Relaxed structures: F-43m ZnSe(110) on R-3m CuCrO2(01-12)

3 cells of ZnSe(110) on 2 of CuCrO2(01-12), with [001] along [2-1-10]; the film is strained by +3.9% and +0.0% in the plane and −1.6% along its normal. The learned potential PET-MAD placed the film on the substrate, for up to three pairs of terminations. DFT then relaxed up to 6 Å on each side of the interface, with the rest of the substrate held and the rest of the film rigid, and the same atoms of each slab alone.

The interface (32 Cr, 32 Cu, 64 O, 30 Se and 30 Zn atoms), relaxed in r2SCAN+rVV10:
188
Lattice="5.8661 0 0 -0.0278 11.9734 0 0 0 51.2" pbc="T T F"
O 1.264 2.547 6.597
O 4.199 2.547 6.597
O 1.252 8.534 6.597
O 4.184 8.534 6.597
Cu 1.269 0.777 7.168
Cu 4.211 0.777 7.169
Cr 2.732 3.567 7.185
Cr 5.665 3.57 7.185
Cu 1.264 6.764 7.169
Cu 4.188 6.764 7.168
Cr 2.718 9.557 7.185
Cr 5.651 9.554 7.185
O 1.266 4.933 7.553
O 4.198 4.933 7.553
O 1.251 10.92 7.553
O 4.186 10.92 7.553
O 2.732 3.312 9.106
O 5.666 3.313 9.105
O 2.719 9.299 9.105
O 5.652 9.299 9.106
Cr 1.264 4.548 9.545
Cr 4.198 4.548 9.544
Cr 1.251 10.535 9.544
Cr 4.184 10.534 9.545
Cu 2.743 1.535 9.606
Cu 5.672 1.534 9.602
Cu 2.725 7.521 9.602
Cu 5.662 7.522 9.606
O 2.732 5.744 10.084
O 5.664 5.744 10.084
O 2.717 11.731 10.084
O 5.651 11.73 10.084
O 1.263 4.05 11.487
O 4.196 4.05 11.487
O 1.249 10.036 11.487
O 4.182 10.036 11.487
Cu 1.271 2.288 12.015
Cu 4.204 2.288 12.015
Cr 2.73 5.281 12.015
Cr 5.663 5.281 12.015
Cu 1.257 8.274 12.015
Cu 4.19 8.274 12.015
Cr 2.716 11.268 12.015
Cr 5.649 11.268 12.015
O 1.278 0.525 12.542
O 4.211 0.525 12.542
O 1.264 6.512 12.542
O 4.197 6.512 12.542
O 2.766 4.79 13.939
O 5.699 4.79 13.939
O 2.752 10.776 13.939
O 5.685 10.776 13.939
Cr 1.314 0.034 14.466
Cr 4.247 0.034 14.466
Cu 2.773 3.027 14.466
Cu 5.707 3.027 14.466
Cr 1.3 6.021 14.466
Cr 4.233 6.021 14.466
Cu 2.76 9.014 14.466
Cu 5.693 9.014 14.466
O 2.781 1.265 14.994
O 5.714 1.265 14.994
O 2.767 7.252 14.994
O 5.7 7.252 14.994
O 1.336 5.529 16.391
O 4.269 5.529 16.391
O 1.322 11.516 16.391
O 4.255 11.516 16.391
Cr 2.817 0.774 16.918
Cr 5.75 0.774 16.918
Cu 1.343 3.767 16.918
Cu 4.276 3.767 16.918
Cr 2.803 6.761 16.918
Cr 5.736 6.761 16.918
Cu 1.329 9.754 16.918
Cu 4.263 9.754 16.918
O 1.351 2.005 17.445
O 4.284 2.005 17.445
O 1.337 7.992 17.445
O 4.27 7.992 17.445
O 2.853 0.282 18.842
O 5.786 0.282 18.842
O 2.839 6.269 18.842
O 5.772 6.269 18.842
Cr 1.387 1.514 19.37
Cr 4.32 1.514 19.37
Cu 2.846 4.507 19.37
Cu 5.779 4.507 19.37
Cr 1.373 7.5 19.37
Cr 4.306 7.5 19.37
Cu 2.832 10.494 19.37
Cu 5.765 10.494 19.37
O 2.854 2.746 19.877
O 5.78 2.744 19.878
O 2.84 8.729 19.919
O 5.767 8.727 19.922
O 1.415 1.039 21.279
O 4.34 1.026 21.284
O 1.389 7.031 21.305
O 4.315 7.013 21.306
Cr 2.886 2.27 21.794
Cr 5.8 2.264 21.795
Cu 1.394 5.281 21.845
Cu 1.383 11.249 21.823
Cu 4.316 11.236 21.839
Cu 4.328 5.264 21.869
Cr 2.863 8.237 21.86
Cr 5.769 8.229 21.86
O 1.393 3.498 22.286
O 1.366 9.465 22.326
O 4.353 3.493 22.358
O 4.33 9.467 22.385
O 2.887 1.8 23.685
O 5.846 1.809 23.699
O 2.882 7.806 23.82
O 5.803 7.795 23.847
Cu 0.039 0.024 24.049
Cu 2.853 0.02 24.076
Cr 1.46 3.094 24.156
Cu 2.893 5.978 24.208
Cr 1.42 9.114 24.202
Cr 4.343 2.992 24.273
Cu 5.832 5.968 24.274
Cr 4.316 9.116 24.341
O 2.819 10.29 24.621
O 2.879 4.191 24.657
O -0.003 10.325 24.767
O 0.012 4.164 24.861
Se 4.407 1.583 26.617
Zn 5.584 11.321 26.639
Zn 5.601 3.776 26.876
Se 4.132 5.66 26.906
Se 4.273 9.297 26.969
Zn 5.492 7.395 27.607
Zn 2.889 1.531 28.561
Se 1.332 11.529 28.573
Se 1.375 3.499 28.681
Zn 2.74 9.564 28.826
Zn 2.836 5.435 28.895
Se 1.475 7.482 29.006
Se 4.281 1.497 30.647
Zn 5.795 3.44 30.693
Se 4.307 9.543 30.74
Zn 5.795 11.533 30.651
Se 4.355 5.454 30.8
Zn 5.684 7.513 30.823
Zn 2.839 1.508 32.685
Se 1.385 3.502 32.684
Zn 2.83 5.5 32.685
Se 1.376 7.493 32.684
Zn 2.821 9.491 32.685
Se 1.367 11.484 32.684
Se 4.323 1.506 34.648
Zn 5.768 3.504 34.649
Se 4.314 5.497 34.648
Zn 5.758 7.495 34.649
Se 4.304 9.489 34.648
Zn 5.749 11.486 34.649
Zn 2.839 1.508 36.613
Se 1.385 3.502 36.612
Zn 2.83 5.5 36.613
Se 1.376 7.493 36.612
Zn 2.821 9.491 36.613
Se 1.367 11.484 36.612
Se 4.323 1.506 38.577
Zn 5.768 3.504 38.577
Se 4.314 5.497 38.577
Zn 5.758 7.495 38.577
Se 4.304 9.489 38.577
Zn 5.749 11.486 38.577
Zn 2.832 1.503 40.515
Zn 2.823 5.494 40.515
Zn 2.814 9.485 40.515
Se 1.37 3.497 40.55
Se 1.36 7.488 40.55
Se 1.351 11.479 40.55
Se 4.327 1.498 42.489
Se 4.317 5.489 42.489
Se 4.308 9.48 42.489
Zn 5.777 3.494 42.572
Zn 5.767 7.485 42.572
Zn 5.758 11.476 42.572
Zn 2.428 1.5 43.956
Zn 2.419 5.491 43.956
Zn 2.409 9.482 43.956
Se 1.284 3.493 44.582
Se 1.274 7.485 44.582
Se 1.265 11.476 44.582

The strained slab of F-43m ZnSe(110) alone (30 Se and 30 Zn atoms), relaxed in r2SCAN+rVV10:
60
Lattice="5.8661 0 0 -0.0278 11.9734 0 0 0 32" pbc="T T F"
Se 4.218 1.506 7.049
Se 4.21 5.496 7.047
Se 4.201 9.487 7.047
Zn 5.355 3.503 7.672
Zn 5.346 7.494 7.67
Zn 5.335 11.487 7.672
Zn 2.849 1.507 9.061
Se 1.389 3.501 9.143
Zn 2.842 5.497 9.061
Se 1.38 7.49 9.142
Zn 2.832 9.488 9.06
Se 1.371 11.48 9.142
Se 4.309 1.501 11.08
Zn 5.766 3.498 11.117
Se 4.301 5.493 11.081
Zn 5.756 7.491 11.118
Se 4.29 9.484 11.08
Zn 5.747 11.481 11.118
Zn 2.846 1.5 13.056
Se 1.392 3.493 13.055
Zn 2.837 5.491 13.056
Se 1.383 7.484 13.055
Zn 2.828 9.482 13.056
Se 1.374 11.476 13.055
Se 4.33 1.498 15.02
Zn 5.775 3.496 15.02
Se 4.321 5.489 15.02
Zn 5.766 7.487 15.02
Se 4.311 9.48 15.02
Zn 5.756 11.478 15.02
Zn 2.846 1.5 16.984
Se 1.392 3.493 16.984
Zn 2.837 5.491 16.984
Se 1.383 7.484 16.984
Zn 2.828 9.482 16.984
Se 1.374 11.476 16.984
Se 4.33 1.498 18.948
Zn 5.775 3.496 18.948
Se 4.321 5.489 18.948
Zn 5.766 7.487 18.948
Se 4.311 9.48 18.948
Zn 5.756 11.478 18.948
Zn 2.84 1.494 20.886
Se 1.377 3.488 20.922
Zn 2.83 5.485 20.886
Se 1.367 7.479 20.922
Zn 2.821 9.476 20.886
Se 1.358 11.471 20.922
Se 4.334 1.489 22.86
Zn 5.784 3.486 22.944
Se 4.325 5.481 22.86
Zn 5.775 7.477 22.944
Se 4.315 9.472 22.86
Zn 5.765 11.468 22.944
Zn 2.435 1.492 24.328
Zn 2.426 5.483 24.328
Zn 2.417 9.474 24.328
Se 1.291 3.485 24.953
Se 1.282 7.476 24.953
Se 1.272 11.467 24.953
